Relaxed structures from a DFT study of a vacancy of Te beside a vacancy of Te in the same plane in free-standing monolayer 2H-MoTe2

They can include metastable forms and reference structures, such as a clean host or a free molecule. Learned potentials proposed many of the starting structures, and made any amorphous part.

A slab (Mo36Te70), relaxed in r2SCAN+rVV10:
106
Lattice="21.2375 0 0 -10.6187 18.3922 0 0 0 20" pbc="T T F"
Te -1.797 5.21 7.961
Te 1.791 5.21 7.96
Te -0.005 2.133 8.268
Te 3.467 2.064 8.284
Te 17.763 2.064 8.286
Te 5.318 5.14 8.289
Te 15.913 5.14 8.291
Te -0.004 8.139 8.26
Te -3.572 8.176 8.318
Te 3.565 8.176 8.316
Te 7.063 2.049 8.378
Te 10.616 2.05 8.414
Te 14.168 2.048 8.378
Te 8.849 5.122 8.405
Te 12.383 5.122 8.406
Te 7.087 8.194 8.402
Te 10.616 8.191 8.436
Te 14.144 8.194 8.403
Te -1.775 11.231 8.395
Te 1.768 11.231 8.395
Te -5.321 11.256 8.429
Te 5.314 11.256 8.429
Te -3.554 14.31 8.441
Te -0.004 14.302 8.438
Te 3.547 14.31 8.441
Te -8.885 17.381 8.378
Te -5.349 17.385 8.424
Te -1.782 17.372 8.425
Te 1.775 17.372 8.426
Te 5.342 17.385 8.424
Te 8.877 17.381 8.378
Te 8.85 11.257 8.456
Te 12.381 11.257 8.457
Te -7.097 14.32 8.451
Te 7.09 14.32 8.452
Te 10.615 14.325 8.463
Mo -0.002 5.833 9.819
Mo -1.706 3.426 9.922
Mo 1.7 3.426 9.92
Mo -3.432 6.03 9.972
Mo 3.426 6.031 9.971
Mo -0.004 0.085 10.11
Mo 5.212 3.102 10.089
Mo 16.018 3.101 10.091
Mo -1.769 9.106 10.103
Mo 1.763 9.105 10.103
Mo 7.047 0.029 10.195
Mo 10.615 0.01 10.211
Mo 14.184 0.029 10.196
Mo 3.442 0.069 10.157
Mo 17.789 0.068 10.158
Mo 8.821 3.079 10.191
Mo 12.411 3.079 10.191
Mo 7.036 6.136 10.168
Mo 10.615 6.137 10.213
Mo 14.196 6.136 10.169
Mo 5.298 9.175 10.182
Mo 8.839 9.197 10.232
Mo 12.392 9.196 10.232
Mo 15.931 9.176 10.183
Mo -3.533 12.242 10.217
Mo -0.004 12.22 10.201
Mo 3.527 12.242 10.217
Mo -7.082 12.271 10.245
Mo 7.076 12.271 10.245
Mo -5.331 15.346 10.231
Mo -1.781 15.33 10.226
Mo 1.774 15.33 10.226
Mo 5.323 15.345 10.232
Mo -8.859 15.38 10.241
Mo 8.852 15.38 10.241
Mo 10.615 12.277 10.257
Te -0.004 7.778 11.744
Te 3.281 2.258 11.823
Te 17.95 2.258 11.824
Te 6.971 2.103 11.941
Te 14.259 2.103 11.943
Te -0.003 3.929 11.94
Te 5.141 5.106 11.887
Te 16.091 5.106 11.889
Te -3.47 8.013 11.87
Te 3.462 8.013 11.87
Te 10.615 2.069 11.983
Te 8.802 5.116 11.981
Te 12.429 5.116 11.982
Te 7.039 8.151 11.995
Te 10.615 8.166 12.023
Te 14.191 8.151 11.997
Te -1.756 11.117 11.961
Te 1.749 11.117 11.96
Te -5.288 11.204 12.009
Te 5.281 11.203 12.008
Te 8.837 11.238 12.04
Te 12.393 11.238 12.04
Te -7.089 14.334 12.033
Te -3.547 14.298 12.014
Te -0.004 14.274 12.002
Te 3.54 14.298 12.014
Te 7.082 14.333 12.032
Te 10.615 14.346 12.036
Te -1.797 17.398 11.998
Te 1.789 17.397 11.998
Te -8.91 17.498 11.984
Te -5.386 17.451 11.972
Te 5.379 17.45 11.973
Te 8.903 17.497 11.985

A slab (Mo36Te70, net moment 6 μB), relaxed in r2SCAN+rVV10:
106
Lattice="21.2375 0 0 -10.6187 18.3922 0 0 0 20" pbc="T T F"
Te 0.002 1.984 8.048
Te -1.82 5.144 8.041
Te 1.825 5.144 8.041
Te 5.371 5.088 8.211
Te 15.871 5.089 8.211
Te -3.547 8.24 8.21
Te 3.553 8.241 8.209
Te -8.796 17.332 8.211
Te 8.802 17.332 8.212
Te 7.08 2.041 8.342
Te 14.163 2.041 8.342
Te 3.489 2.076 8.27
Te 17.753 2.077 8.269
Te 0.003 8.121 8.266
Te 7.087 8.18 8.343
Te 14.156 8.18 8.342
Te -1.762 11.245 8.34
Te 1.768 11.246 8.341
Te 10.622 14.302 8.345
Te -5.303 17.377 8.343
Te 5.31 17.378 8.344
Te 10.621 2.042 8.373
Te 8.86 5.107 8.364
Te 12.382 5.107 8.365
Te 10.622 8.175 8.371
Te 8.85 11.244 8.371
Te 12.393 11.243 8.37
Te -5.306 11.253 8.365
Te 5.313 11.254 8.364
Te -7.067 14.302 8.365
Te -3.532 14.311 8.372
Te 0.003 14.311 8.381
Te 3.539 14.312 8.372
Te 7.073 14.303 8.365
Te -1.766 17.373 8.381
Te 1.772 17.373 8.381
Mo -1.486 3.236 9.861
Mo 1.49 3.236 9.861
Mo 0.002 5.812 9.858
Mo 3.581 6.157 9.903
Mo 17.662 6.155 9.904
Mo 10.622 18.345 9.907
Mo 3.487 0.03 10.076
Mo 17.757 0.031 10.077
Mo 5.26 3.1 10.075
Mo 15.982 3.102 10.075
Mo 7.037 6.125 10.116
Mo 14.205 6.126 10.116
Mo -1.77 9.14 10.073
Mo 1.776 9.14 10.073
Mo -5.278 9.164 10.115
Mo 5.283 9.166 10.115
Mo 0.003 12.238 10.149
Mo -8.86 15.372 10.117
Mo 8.866 15.372 10.117
Mo 7.059 0.017 10.151
Mo 10.622 0.008 10.176
Mo 14.184 0.017 10.151
Mo 8.836 3.065 10.156
Mo 12.407 3.064 10.156
Mo 10.621 6.134 10.164
Mo 8.846 9.195 10.16
Mo 12.398 9.196 10.16
Mo -7.077 12.263 10.164
Mo -3.525 12.254 10.155
Mo 3.532 12.254 10.155
Mo 7.083 12.264 10.165
Mo 10.622 12.27 10.16
Mo -5.31 15.344 10.156
Mo -1.771 15.328 10.175
Mo 1.778 15.328 10.176
Mo 5.317 15.345 10.156
Te 3.255 2.212 11.732
Te 17.987 2.213 11.732
Te 0.003 7.85 11.73
Te 6.999 2.078 11.918
Te 14.244 2.078 11.918
Te 0.001 4.097 11.937
Te 5.174 5.112 11.857
Te 8.81 5.117 11.934
Te 12.433 5.117 11.934
Te 16.068 5.113 11.858
Te -3.468 8.058 11.857
Te 3.474 8.059 11.857
Te 7.044 8.155 11.924
Te 14.199 8.156 11.925
Te -5.289 11.204 11.933
Te -1.752 11.156 11.917
Te 1.758 11.157 11.916
Te 5.296 11.205 11.934
Te -7.1 14.34 11.935
Te 7.107 14.341 11.935
Te 10.622 14.35 11.925
Te -5.374 17.429 11.918
Te 5.38 17.43 11.918
Te -8.913 17.49 11.861
Te 8.921 17.49 11.861
Te 10.621 2.061 11.957
Te 10.621 8.174 11.958
Te 8.849 11.243 11.959
Te 12.394 11.243 11.959
Te -3.548 14.301 11.957
Te 0.003 14.281 11.957
Te 3.555 14.301 11.958
Te -1.79 17.387 11.958
Te 1.796 17.387 11.958

A slab (Mo36Te70), relaxed in r2SCAN+rVV10:
106
Lattice="21.2375 0 0 -10.6187 18.3922 0 0 0 20" pbc="T T F"
Te -0.069 1.977 7.96
Te -1.863 5.086 7.961
Te 3.493 2.097 8.283
Te 17.735 2.066 8.26
Te 1.698 5.069 8.267
Te 15.918 5.139 8.316
Te 0.021 8.109 8.285
Te -3.567 8.176 8.291
Te -8.864 17.349 8.29
Te 8.868 17.35 8.316
Te 7.055 2.073 8.424
Te 10.615 2.055 8.44
Te 14.171 2.054 8.393
Te 5.29 5.136 8.376
Te 8.835 5.119 8.45
Te 12.377 5.113 8.429
Te 3.552 8.146 8.377
Te 14.142 8.18 8.403
Te -5.316 11.241 8.407
Te -1.762 11.231 8.379
Te 1.781 11.205 8.426
Te 12.381 11.237 8.436
Te -7.083 14.301 8.406
Te -3.539 14.307 8.416
Te 0.008 14.301 8.426
Te 3.547 14.298 8.44
Te 7.075 14.295 8.429
Te 10.614 14.291 8.403
Te -5.314 17.384 8.379
Te -1.77 17.381 8.425
Te 1.778 17.376 8.438
Te 5.323 17.378 8.394
Te 7.067 8.17 8.462
Te 10.608 8.175 8.456
Te 5.31 11.225 8.451
Te 8.843 11.232 8.456
Mo -1.504 3.22 9.817
Mo 1.431 2.948 9.921
Mo -0.273 5.899 9.922
Mo 0.037 0.151 9.971
Mo -3.393 6.091 9.971
Mo 3.467 0.069 10.09
Mo 17.781 0.053 10.103
Mo 16.014 3.113 10.102
Mo 3.473 6.094 10.109
Mo -1.748 9.103 10.091
Mo 7.046 0.016 10.195
Mo 10.618 0.01 10.225
Mo 14.2 0.026 10.2
Mo 5.208 3.118 10.157
Mo 8.831 3.077 10.23
Mo 12.416 3.071 10.216
Mo 7.036 6.114 10.24
Mo 10.616 6.131 10.244
Mo 14.186 6.14 10.182
Mo 1.763 9.083 10.158
Mo -5.289 9.165 10.17
Mo 5.272 9.169 10.24
Mo 12.398 9.195 10.232
Mo -3.532 12.238 10.193
Mo -0.005 12.227 10.197
Mo 3.538 12.242 10.232
Mo -7.079 12.264 10.214
Mo 7.077 12.261 10.245
Mo 10.621 12.272 10.232
Mo -5.328 15.347 10.192
Mo -1.772 15.327 10.212
Mo 1.777 15.323 10.226
Mo 5.327 15.35 10.217
Mo 8.869 15.35 10.183
Mo -8.866 15.364 10.169
Mo 8.842 9.194 10.256
Te 18.048 2.247 11.742
Te 3.232 2.164 11.824
Te -0.053 7.85 11.825
Te 0.139 4.167 11.939
Te 16.111 5.131 11.87
Te -3.449 8.038 11.888
Te -1.763 11.125 11.944
Te -5.407 17.437 11.943
Te -8.923 17.521 11.888
Te 8.958 17.52 11.87
Te 6.979 2.073 11.971
Te 10.629 2.056 12.013
Te 14.279 2.095 11.96
Te 5.177 5.1 11.984
Te 8.827 5.105 12.032
Te 12.438 5.11 12.007
Te 3.464 8.065 11.985
Te 7.049 8.158 12.035
Te 10.63 8.173 12.04
Te 14.202 8.159 11.997
Te 1.743 11.14 11.972
Te -5.288 11.204 11.983
Te 5.294 11.225 12.032
Te 12.401 11.249 12.023
Te 8.852 11.253 12.04
Te -7.101 14.345 11.983
Te -3.556 14.298 11.984
Te -0.005 14.277 11.999
Te 3.554 14.31 12.014
Te 7.104 14.35 12.008
Te 10.627 14.354 11.996
Te -1.799 17.383 11.998
Te 1.803 17.391 12.001
Te 5.413 17.452 11.96

A slab (Mo36Te70, charge +1, net moment 1 μB), relaxed in r2SCAN+rVV10:
106
Lattice="21.2375 0 0 -10.6187 18.3922 0 0 0 20" pbc="T T F"
Te -0.051 1.981 7.99
Te -1.866 5.12 7.97
Te 17.748 2.068 8.245
Te 3.492 2.087 8.27
Te 1.712 5.078 8.259
Te 15.911 5.141 8.289
Te 0.015 8.115 8.259
Te -3.576 8.187 8.28
Te -8.852 17.341 8.276
Te 8.858 17.345 8.299
Te 7.051 2.073 8.418
Te 10.617 2.058 8.428
Te 14.179 2.059 8.393
Te 5.292 5.135 8.361
Te 8.837 5.119 8.435
Te 12.376 5.115 8.417
Te 3.556 8.146 8.357
Te 7.067 8.167 8.448
Te 10.607 8.175 8.439
Te 14.142 8.179 8.394
Te -5.32 11.246 8.393
Te -1.766 11.233 8.368
Te 1.78 11.201 8.414
Te 5.31 11.224 8.433
Te 8.843 11.23 8.439
Te 12.38 11.235 8.422
Te -7.082 14.299 8.395
Te -3.539 14.307 8.406
Te 0.009 14.302 8.413
Te 3.548 14.296 8.427
Te 7.075 14.289 8.412
Te 10.615 14.291 8.391
Te -5.314 17.382 8.373
Te -1.768 17.382 8.414
Te 1.78 17.378 8.424
Te 5.324 17.375 8.383
Mo -1.513 3.249 9.817
Mo 1.466 2.974 9.931
Mo -0.244 5.921 9.914
Mo 0.04 0.106 9.968
Mo -3.435 6.099 9.969
Mo 3.466 0.072 10.089
Mo 17.777 0.067 10.096
Mo 5.189 3.114 10.149
Mo 16.047 3.122 10.091
Mo 3.477 6.099 10.098
Mo -1.744 9.098 10.08
Mo 1.752 9.065 10.143
Mo 7.048 0.014 10.188
Mo 10.621 0.012 10.215
Mo 14.204 0.021 10.19
Mo 8.831 3.08 10.221
Mo 12.417 3.078 10.207
Mo 7.037 6.111 10.227
Mo 10.616 6.133 10.232
Mo 14.192 6.131 10.174
Mo -5.293 9.175 10.162
Mo 5.27 9.169 10.226
Mo 8.841 9.192 10.241
Mo 12.393 9.193 10.22
Mo -3.538 12.236 10.183
Mo -0.007 12.226 10.184
Mo 3.541 12.237 10.218
Mo -7.082 12.263 10.204
Mo 7.076 12.258 10.23
Mo 10.619 12.27 10.218
Mo -5.33 15.344 10.185
Mo -1.771 15.327 10.202
Mo 1.779 15.323 10.214
Mo 5.333 15.346 10.204
Mo 8.863 15.347 10.17
Mo -8.864 15.364 10.162
Te 3.243 2.156 11.834
Te 18.054 2.244 11.753
Te -0.055 7.858 11.825
Te 14.289 2.1 11.942
Te 0.099 4.149 11.925
Te 16.101 5.128 11.876
Te -3.46 8.05 11.875
Te -1.764 11.126 11.934
Te -5.402 17.433 11.938
Te -8.917 17.507 11.89
Te 8.948 17.504 11.863
Te 6.978 2.076 11.96
Te 10.631 2.057 12.005
Te 5.179 5.1 11.969
Te 8.829 5.107 12.023
Te 12.436 5.113 11.999
Te 3.463 8.07 11.97
Te 7.05 8.159 12.021
Te 10.627 8.173 12.03
Te 14.197 8.16 11.985
Te 1.744 11.134 11.955
Te -5.293 11.21 11.978
Te 5.295 11.224 12.021
Te 8.851 11.25 12.027
Te 12.397 11.246 12.012
Te -7.102 14.34 11.977
Te -3.554 14.297 11.976
Te -0.003 14.276 11.988
Te 3.555 14.307 12.001
Te 7.104 14.342 11.998
Te 10.624 14.349 11.984
Te -1.794 17.383 11.99
Te 1.804 17.391 11.993
Te 5.411 17.446 11.953

A slab (Mo36Te70, charge +1, net moment 3 μB), relaxed in r2SCAN+rVV10:
106
Lattice="21.2375 0 0 -10.6187 18.3922 0 0 0 20" pbc="T T F"
Te -0.07 1.995 7.984
Te -1.854 5.101 7.97
Te 17.702 2.044 8.227
Te 3.466 2.11 8.341
Te 1.727 5.081 8.325
Te 5.348 5.094 8.303
Te 15.917 5.141 8.302
Te 0.024 8.089 8.324
Te -3.56 8.171 8.306
Te 3.546 8.22 8.3
Te -8.853 17.356 8.299
Te 8.854 17.35 8.311
Te 10.611 2.05 8.433
Te 7.056 2.057 8.421
Te 14.159 2.051 8.392
Te 8.853 5.115 8.439
Te 12.384 5.114 8.414
Te 7.081 8.175 8.422
Te 10.622 8.178 8.439
Te 14.154 8.182 8.412
Te -5.313 11.24 8.422
Te -1.768 11.214 8.407
Te 1.768 11.223 8.411
Te 5.315 11.243 8.43
Te 8.853 11.24 8.439
Te 12.391 11.24 8.432
Te -7.082 14.304 8.424
Te -3.547 14.303 8.43
Te -0.006 14.298 8.433
Te 3.537 14.3 8.431
Te 7.076 14.297 8.407
Te 10.625 14.297 8.404
Te -5.331 17.389 8.408
Te -1.781 17.375 8.438
Te 1.763 17.371 8.425
Te 5.302 17.363 8.375
Mo -1.577 3.211 9.814
Mo 0.037 0.132 9.982
Mo 1.372 2.971 9.983
Mo -0.275 5.853 9.966
Mo -3.415 6.076 9.989
Mo 3.615 6.177 10.038
Mo 3.449 0.079 10.129
Mo 17.74 0.058 10.092
Mo 16.028 3.109 10.089
Mo -1.745 9.072 10.12
Mo 7.043 0.02 10.212
Mo 10.619 0.008 10.226
Mo 14.187 0.009 10.19
Mo 5.234 3.115 10.173
Mo 8.828 3.07 10.224
Mo 12.407 3.079 10.209
Mo 7.029 6.121 10.202
Mo 10.632 6.135 10.231
Mo 14.191 6.128 10.182
Mo 1.77 9.12 10.164
Mo -5.278 9.161 10.188
Mo 5.278 9.166 10.197
Mo 8.844 9.192 10.231
Mo 12.397 9.2 10.229
Mo -3.538 12.237 10.213
Mo 0 12.225 10.207
Mo 3.532 12.24 10.218
Mo 7.083 12.272 10.225
Mo 10.628 12.271 10.226
Mo 14.156 12.259 10.226
Mo -5.33 15.344 10.214
Mo -1.781 15.321 10.226
Mo 1.77 15.327 10.224
Mo 5.329 15.343 10.204
Mo 8.86 15.344 10.174
Mo -8.868 15.377 10.184
Te 17.994 2.206 11.761
Te -0.007 7.849 11.845
Te 14.272 2.09 11.941
Te 3.243 2.197 11.854
Te 16.096 5.111 11.879
Te -3.451 8.02 11.905
Te -8.938 17.524 11.915
Te 8.93 17.507 11.856
Te 6.998 2.07 11.99
Te 10.627 2.059 12.012
Te -0.078 4.061 11.973
Te 5.195 5.112 11.981
Te 8.822 5.118 12.006
Te 12.435 5.11 12.007
Te 3.486 8.087 11.972
Te 7.049 8.16 12.004
Te 10.625 8.175 12.029
Te 14.195 8.154 11.997
Te -1.76 11.118 11.958
Te -5.293 11.202 12.003
Te 1.752 11.163 11.987
Te 5.302 11.217 12.004
Te 8.85 11.249 12.023
Te 12.394 11.245 12.03
Te -7.108 14.342 11.999
Te -3.557 14.296 12.008
Te -0.004 14.278 12.008
Te 3.555 14.306 12.004
Te 7.101 14.344 12.002
Te 10.617 14.35 11.994
Te -5.407 17.438 11.965
Te -1.795 17.383 12.008
Te 1.799 17.389 12.005
Te 5.391 17.435 11.957

A slab (Mo36Te70, charge +1, net moment 1 μB), relaxed in r2SCAN+rVV10:
106
Lattice="21.2375 0 0 -10.6187 18.3922 0 0 0 20" pbc="T T F"
Te -0.038 2.005 7.97
Te -1.826 5.102 7.965
Te 17.767 2.086 8.227
Te 1.723 5.083 8.19
Te 3.524 2.069 8.252
Te 15.948 5.143 8.311
Te 0.011 8.15 8.251
Te -3.571 8.157 8.272
Te -1.759 11.254 8.328
Te -8.882 17.356 8.274
Te -5.293 17.376 8.328
Te 8.888 17.374 8.312
Te 7.079 2.066 8.376
Te 10.636 2.069 8.414
Te 14.201 2.069 8.377
Te 5.258 5.128 8.401
Te 8.827 5.121 8.438
Te 12.384 5.119 8.409
Te 3.528 8.124 8.401
Te 7.057 8.163 8.441
Te 10.597 8.173 8.437
Te 14.138 8.173 8.375
Te -5.321 11.24 8.363
Te 1.787 11.23 8.376
Te 5.307 11.218 8.439
Te 8.835 11.225 8.437
Te 12.368 11.23 8.405
Te -7.087 14.299 8.363
Te -3.532 14.312 8.36
Te 0.027 14.32 8.383
Te 3.568 14.31 8.414
Te 7.084 14.299 8.409
Te 10.605 14.292 8.376
Te -1.745 17.388 8.383
Te 1.805 17.392 8.404
Te 5.352 17.397 8.379
Mo -1.559 3.195 9.802
Mo 1.534 2.984 9.887
Mo -0.191 5.968 9.885
Mo 0.032 0.193 9.977
Mo -3.36 6.065 9.975
Mo -1.776 9.138 10.049
Mo 3.486 0.027 10.051
Mo 17.807 0.092 10.091
Mo 5.249 3.067 10.136
Mo 16.06 3.115 10.091
Mo 1.738 9.145 10.136
Mo 15.939 9.171 10.136
Mo -3.531 12.25 10.143
Mo -5.317 15.343 10.143
Mo 12.37 15.353 10.137
Mo 7.069 0.014 10.154
Mo 10.641 0.018 10.193
Mo 14.219 0.038 10.18
Mo 8.834 3.063 10.207
Mo 12.439 3.079 10.197
Mo 3.381 6.042 10.151
Mo 7.026 6.119 10.227
Mo 10.621 6.132 10.227
Mo 14.196 6.14 10.167
Mo 5.271 9.158 10.228
Mo 8.827 9.186 10.241
Mo 12.396 9.191 10.208
Mo 0.005 12.248 10.154
Mo 3.527 12.252 10.207
Mo 7.08 12.266 10.227
Mo 10.617 12.274 10.209
Mo 14.152 12.26 10.173
Mo -1.767 15.33 10.165
Mo 1.795 15.339 10.193
Mo 5.345 15.365 10.197
Mo 8.873 15.358 10.168
Te 3.302 2.08 11.799
Te 18.092 2.274 11.768
Te 1.301 4.839 11.813
Te -0.091 7.951 11.797
Te 14.305 2.103 11.942
Te 16.129 5.131 11.87
Te -3.458 8.05 11.853
Te -5.286 11.215 11.942
Te -1.767 11.158 11.902
Te -7.091 14.341 11.943
Te -3.551 14.3 11.941
Te -5.38 17.417 11.902
Te -8.917 17.506 11.855
Te 5.433 17.471 11.941
Te 8.966 17.536 11.871
Te 7.007 2.045 11.961
Te 10.645 2.059 11.988
Te 5.172 5.069 11.967
Te 8.824 5.098 12.01
Te 12.447 5.114 11.993
Te 3.434 8.079 11.968
Te 7.037 8.152 12.035
Te 10.627 8.173 12.022
Te 14.206 8.165 11.976
Te 1.733 11.178 11.961
Te 5.285 11.226 12.011
Te 12.402 11.249 11.995
Te 8.851 11.25 12.023
Te 0.002 14.294 11.959
Te 3.564 14.323 11.989
Te 7.11 14.355 11.995
Te 10.632 14.354 11.977
Te -1.78 17.38 11.959
Te 1.819 17.4 11.976

A slab (Mo36Te70, charge +1, net moment 1 μB), relaxed in r2SCAN+rVV10:
106
Lattice="21.2375 0 0 -10.6187 18.3922 0 0 0 20" pbc="T T F"
Te -0.037 2.043 7.963
Te 3.488 2.093 8.247
Te 1.734 5.111 8.224
Te 0.038 8.198 8.244
Te -5.285 11.368 8.248
Te -8.885 17.358 8.221
Te 7.048 2.048 8.306
Te 14.08 1.955 8.317
Te 15.788 4.906 8.306
Te 12.257 5.006 8.271
Te 5.297 5.112 8.308
Te -3.451 8.303 8.287
Te 1.813 11.242 8.346
Te 12.437 11.183 8.35
Te -1.736 11.303 8.333
Te -7.085 14.314 8.317
Te 0.028 14.317 8.326
Te 3.578 14.295 8.35
Te 7.109 14.288 8.343
Te 10.626 14.27 8.312
Te -3.521 14.353 8.313
Te 1.772 17.337 8.344
Te -5.324 17.387 8.273
Te -1.78 17.375 8.321
Te 5.347 17.372 8.343
Te 8.878 17.361 8.275
Te 10.571 2.001 8.35
Te 17.789 2.124 8.388
Te 8.811 5.098 8.367
Te 3.566 8.147 8.366
Te 10.673 8.138 8.363
Te 7.104 8.165 8.357
Te 5.347 11.225 8.351
Te 8.883 11.208 8.368
Te 14.332 8.056 8.452
Mo 0.017 0.163 9.947
Mo 1.524 3.002 9.928
Mo 3.47 0.031 10.013
Te -2.273 5.332 10.025
Mo 7.04 0.011 10.099
Mo 17.779 0.025 10.096
Mo -1.379 2.75 10.126
Mo 15.823 2.9 10.146
Mo 8.798 3.035 10.138
Mo 5.26 3.077 10.086
Mo 13.953 5.833 10.148
Mo 3.507 6.04 10.106
Mo 7.034 6.119 10.148
Mo 0.099 6.207 10.055
Mo 16.411 6.838 10.121
Mo 12.461 9.14 10.148
Mo -1.634 9.242 10.109
Mo 1.765 9.174 10.12
Mo -5.141 9.481 10.129
Mo 10.672 12.243 10.137
Mo -7.043 12.266 10.124
Mo -3.55 12.321 10.12
Mo 0.036 12.29 10.128
Mo 3.584 12.25 10.145
Mo -1.754 15.343 10.12
Mo 1.79 15.307 10.138
Mo 5.353 15.328 10.138
Mo 8.896 15.335 10.111
Mo -5.316 15.365 10.094
Mo 12.366 15.353 10.08
Mo -0.016 18.357 10.137
Mo 3.541 18.359 10.143
Mo 12.34 3.022 10.151
Mo 10.62 6.089 10.158
Mo 5.342 9.185 10.152
Mo 8.894 9.153 10.158
Mo 7.112 12.253 10.151
Te 3.328 2.073 11.784
Te 14.348 8.062 11.828
Te -8.922 17.487 11.812
Te 8.974 17.486 11.845
Te 6.991 2.032 11.911
Te 10.556 1.993 11.936
Te 17.866 2.103 11.877
Te 1.606 4.952 11.861
Te 5.253 5.068 11.932
Te 8.799 5.082 11.932
Te 0.029 8.133 11.936
Te 3.535 8.108 11.894
Te 10.681 8.142 11.949
Te -3.434 8.285 11.944
Te 1.798 11.224 11.918
Te 8.894 11.225 11.934
Te 12.448 11.204 11.926
Te -1.743 11.288 11.906
Te 0.011 14.315 11.933
Te 3.579 14.302 11.932
Te 7.135 14.326 11.928
Te 10.651 14.315 11.914
Te -7.097 14.359 11.885
Te -3.544 14.369 11.909
Te 1.767 17.335 11.936
Te -5.396 17.423 11.862
Te -1.815 17.377 11.916
Te 5.388 17.387 11.907
Te 14.088 1.95 11.978
Te 15.836 4.915 11.962
Te 12.267 5.003 12.037
Te 7.094 8.156 11.953
Te 5.341 11.228 11.951
Te -5.282 11.379 12.002

A slab (Mo36Te70, charge +1, net moment 1 μB), relaxed in r2SCAN+rVV10:
106
Lattice="21.2375 0 0 -10.6187 18.3922 0 0 0 20" pbc="T T F"
Te -1.762 5.2 8
Te 1.817 5.197 7.96
Te -0.005 8.17 8.236
Te -0.004 2.106 8.31
Te 3.446 2.063 8.327
Te 17.785 2.067 8.347
Te 5.315 5.135 8.316
Te 15.919 5.121 8.304
Te -3.562 8.18 8.321
Te 3.577 8.173 8.308
Te -8.832 17.351 8.321
Te 8.825 17.354 8.338
Te 7.052 2.056 8.41
Te 10.617 2.052 8.438
Te 14.184 2.054 8.417
Te 8.851 5.115 8.428
Te 12.389 5.113 8.431
Te 7.09 8.18 8.418
Te 10.619 8.175 8.443
Te 14.149 8.176 8.415
Te -5.319 11.249 8.421
Te -1.778 11.246 8.39
Te 1.772 11.235 8.401
Te 5.316 11.245 8.426
Te -7.089 14.307 8.448
Te -3.548 14.311 8.442
Te -0.002 14.31 8.437
Te 3.546 14.308 8.445
Te 7.083 14.303 8.45
Te 10.617 14.309 8.44
Te -5.333 17.382 8.426
Te -1.779 17.379 8.443
Te 1.775 17.378 8.446
Te 5.328 17.38 8.427
Te 8.852 11.241 8.453
Te 12.386 11.239 8.451
Mo 0.064 5.897 9.822
Mo -1.657 3.448 9.987
Mo 1.658 3.453 9.952
Mo -3.445 6.032 9.987
Mo 3.418 6.06 9.994
Mo 5.187 3.106 10.121
Mo 16.043 3.11 10.134
Mo -1.745 9.123 10.106
Mo 1.756 9.084 10.096
Mo 10.631 18.345 10.067
Mo 3.456 0.04 10.172
Mo 7.042 0.025 10.216
Mo 10.616 0.013 10.234
Mo 14.193 0.018 10.22
Mo 17.762 0.038 10.185
Mo 8.821 3.079 10.219
Mo 12.411 3.075 10.221
Mo 7.037 6.128 10.194
Mo 10.619 6.134 10.234
Mo 14.212 6.122 10.191
Mo -5.298 9.179 10.185
Mo 5.292 9.171 10.191
Mo 8.846 9.189 10.24
Mo 12.393 9.187 10.238
Mo -3.538 12.239 10.217
Mo -0.008 12.229 10.201
Mo 3.538 12.237 10.219
Mo -7.078 12.257 10.24
Mo 7.075 12.254 10.243
Mo 10.621 12.27 10.247
Mo -5.326 15.344 10.232
Mo -1.776 15.327 10.234
Mo 1.772 15.324 10.236
Mo 5.323 15.344 10.235
Mo -8.868 15.379 10.219
Mo 8.862 15.369 10.222
Te 3.246 2.23 11.84
Te -0.003 7.829 11.774
Te 17.978 2.223 11.861
Te 5.13 5.115 11.901
Te 16.105 5.11 11.926
Te -3.462 8.028 11.87
Te 3.456 8.03 11.888
Te 6.962 2.102 11.965
Te 10.615 2.066 12.014
Te 14.265 2.096 11.97
Te -0.001 4.137 11.974
Te 8.807 5.115 12.01
Te 12.435 5.116 12.007
Te 7.043 8.154 12.008
Te 10.62 8.166 12.038
Te 14.199 8.152 12.003
Te -1.757 11.134 11.967
Te 1.751 11.113 11.951
Te -5.289 11.202 12.014
Te 5.285 11.2 12.016
Te 8.845 11.236 12.04
Te 12.395 11.234 12.039
Te -7.098 14.328 12.019
Te -3.549 14.293 12.018
Te -0.003 14.271 12.014
Te 3.544 14.29 12.02
Te 7.094 14.324 12.024
Te 10.619 14.339 12.024
Te -5.376 17.432 11.993
Te -1.797 17.391 12.016
Te 1.789 17.388 12.018
Te 5.365 17.425 12.005
Te -8.901 17.469 11.998
Te 8.905 17.468 11.989
